Relaxed structures from a DFT study of a free-standing (0001) film of 8 cation layers cut from α (corundum, R-3c) Al2O3; indexed on a 4.8 × 4.8 × 13.0 Å cell, bare

They can include metastable forms, forms that only their symmetry keeps from distorting, and reference structures, such as a clean host or a free molecule. Many lattices were held, and may come from another functional. Learned potentials proposed many of the starting structures, and made any amorphous part.

A film (16 Al and 24 O atoms), relaxed in r2SCAN+rVV10:
40
Lattice="4.7496 0 0 2.3748 4.1133 0 0 0 29.4" pbc="T T F"
Al 2.378 4.103 6.992
O 1.683 0.03 7.136
O 3.877 1.425 7.136
O 1.572 2.628 7.136
Al 4.752 2.732 8.012
Al 2.378 1.361 8.276
O 5.489 1.451 9.281
O 3.275 2.734 9.281
O 5.493 4.011 9.281
Al 2.378 4.103 10.164
Al 4.753 2.732 10.607
O 4.029 1.254 11.46
O 1.645 2.845 11.46
O 3.834 4.098 11.46
Al 2.378 1.361 12.292
Al 2.378 4.103 12.787
O 3.105 0.102 13.62
O 0.924 1.361 13.62
O 3.105 2.621 13.62
Al 4.753 2.732 14.461
Al 2.378 1.361 14.939
O 4.026 1.473 15.78
O 6.207 2.732 15.78
O 4.026 3.992 15.78
Al 2.378 4.103 16.613
Al 4.753 2.732 17.108
O 0.736 1.249 17.94
O 3.101 2.84 17.94
O 5.672 4.109 17.94
Al 2.378 1.361 18.793
Al 2.378 4.104 19.237
O 1.637 0.083 20.119
O 3.856 1.359 20.119
O 1.641 2.642 20.119
Al 4.753 2.733 21.125
Al 2.378 1.361 21.388
O 5.559 1.466 22.264
O 3.253 2.668 22.264
O 5.447 4.064 22.264
Al 2.378 4.104 22.408
